Relaxed structures: CaMgAsI

In CaMgAsI, every Mg atom was replaced by Zn or Cd. Each began in the structure of CaMgAsI, and the atoms and the lattice relaxed within its symmetry.

CaMgAsI (Pmm2), relaxed in WC (SIESTA):
{"group": "Pmm2", "cell": {"a": 4.494, "b": 4.684, "c": 6.783}, "sites": [["As", "1b", 0, 0.5, 0.7055], ["Ca", "1a", 0, 0, 0.4875], ["I", "1c", 0.5, 0, 0.1667], ["Mg", "1d", 0.5, 0.5, 0.8765]]}

CaZnAsI (Pmm2), relaxed in PBE (VASP):
{"group": "Pmm2", "cell": {"a": 4.359, "b": 4.93, "c": 6.78}, "sites": [["As", "1b", 0, 0.5, 0.7121], ["Ca", "1a", 0, 0, 0.4941], ["I", "1c", 0.5, 0, 0.1735], ["Zn", "1d", 0.5, 0.5, 0.8565]]}

CaZnAsI (Pmm2), relaxed in WC (SIESTA):
{"group": "Pmm2", "cell": {"a": 4.286, "b": 4.683, "c": 6.58}, "sites": [["As", "1b", 0, 0.5, 0.7198], ["Ca", "1a", 0, 0, 0.4879], ["I", "1c", 0.5, 0, 0.1548], ["Zn", "1d", 0.5, 0.5, 0.8737]]}

CaCdAsI (Pmm2), relaxed in PBE (VASP):
{"group": "Pmm2", "cell": {"a": 4.665, "b": 4.989, "c": 6.845}, "sites": [["As", "1b", 0, 0.5, 0.6967], ["Ca", "1a", 0, 0, 0.491], ["Cd", "1d", 0.5, 0.5, 0.8579], ["I", "1c", 0.5, 0, 0.1906]]}

CaCdAsI (Pmm2), relaxed in WC (SIESTA):
{"group": "Pmm2", "cell": {"a": 4.571, "b": 4.879, "c": 6.513}, "sites": [["As", "1b", 0, 0.5, 0.7004], ["Ca", "1a", 0, 0, 0.4912], ["Cd", "1d", 0.5, 0.5, 0.8701], ["I", "1c", 0.5, 0, 0.1744]]}

CaCdAsI (Pmm2), held on the lattice of CaMgAsI, relaxed in PBE (VASP):
{"group": "Pmm2", "cell": {"a": 4.541, "b": 4.788, "c": 6.864}, "sites": [["As", "1b", 0, 0.5, 0.7], ["Ca", "1a", 0, 0, 0.4862], ["Cd", "1d", 0.5, 0.5, 0.8673], ["I", "1c", 0.5, 0, 0.1826]]}

CaCdAsI (Pmm2), held on the lattice of CaMgAsI, relaxed in WC (SIESTA):
{"group": "Pmm2", "cell": {"a": 4.494, "b": 4.686, "c": 6.782}, "sites": [["As", "1b", 0, 0.5, 0.704], ["Ca", "1a", 0, 0, 0.4853], ["Cd", "1d", 0.5, 0.5, 0.8721], ["I", "1c", 0.5, 0, 0.1748]]}
